Relaxed structures: I41/amd Sn(110) on Imm2 Cu2SnTe3(010)

4 cells of Sn(110) on 2 of Cu2SnTe3(010), with [1-1-1] along [100]; the film is strained by +1.7% and −1.8% in the plane and +0.2% along its normal. The learned potential PET-MAD placed the film on the substrate, for up to three pairs of terminations. DFT then relaxed up to 6 Å on each side of the interface, with the rest of the substrate held and the rest of the film rigid, and the same atoms of each slab alone.

The interface (Cu8Sn28Te12), relaxed in r2SCAN+rVV10:
48
Lattice="4.3494 0 0 0 12.0772 0 0 0 38.4" pbc="T T F"
Te 2.164 4.525 7.285
Te 2.164 10.563 7.285
Cu 4.34 5.583 7.994
Cu 4.34 11.622 7.994
Te 4.342 1.366 9.734
Sn 2.167 3.203 9.689
Te 4.342 7.404 9.734
Sn 2.167 9.242 9.689
Cu 0 0.004 11.921
Cu 0 6.043 11.921
Te 2.175 4.703 12.04
Te 2.175 10.741 12.04
Te 0.005 1.757 13.77
Te 0.009 7.657 13.895
Cu 2.181 8.998 13.929
Cu 2.179 3.072 14.025
Sn 0.017 0.185 16.03
Te 2.195 10.423 16.081
Te 2.185 4.268 16.316
Sn 0.018 6.175 16.282
Cu 2.325 9.389 18.422
Te 4.252 1.508 18.47
Te 0.144 8.072 18.451
Cu 2.079 2.898 18.57
Sn 1.958 4.653 20.454
Sn 2.591 10.581 20.673
Sn 4.153 6.562 20.919
Sn 1.806 1.411 20.99
Sn 1.891 8.03 22.584
Sn 0.402 10.772 22.72
Sn 3.969 1.75 22.979
Sn 2.642 4.572 23.29
Sn 0.377 6.056 24.774
Sn 3.601 8.89 24.898
Sn 2.46 11.908 24.903
Sn 1.356 2.682 25.109
Sn 3.552 3.006 27.029
Sn 2.465 6.025 27.029
Sn 1.377 9.044 27.029
Sn 0.29 12.064 27.029
Sn 1.928 1.49 29.127
Sn 0.841 4.509 29.127
Sn 4.103 7.529 29.127
Sn 3.016 10.548 29.127
Sn 4.103 1.499 31.146
Sn 3.016 4.518 31.146
Sn 1.928 7.538 31.146
Sn 0.841 10.557 31.146

The strained slab of I41/amd Sn(110) alone (Sn24), relaxed in r2SCAN+rVV10:
24
Lattice="4.3494 0 0 0 12.0772 0 0 0 24" pbc="T T F"
Sn 2.081 2.276 6.875
Sn 0.993 5.295 6.875
Sn 4.255 8.314 6.876
Sn 3.168 11.334 6.875
Sn 4.315 1.532 8.803
Sn 3.227 4.551 8.803
Sn 2.139 7.571 8.803
Sn 1.052 10.59 8.803
Sn 2.455 0.432 10.933
Sn 1.367 3.451 10.933
Sn 0.28 6.471 10.933
Sn 3.542 9.49 10.933
Sn 0.303 0.115 13.016
Sn 3.565 3.134 13.016
Sn 2.478 6.153 13.016
Sn 1.39 9.173 13.016
Sn 1.941 1.618 15.114
Sn 0.854 4.637 15.114
Sn 4.116 7.657 15.114
Sn 3.028 10.676 15.114
Sn 4.116 1.627 17.133
Sn 3.028 4.646 17.133
Sn 1.941 7.666 17.133
Sn 0.854 10.685 17.133
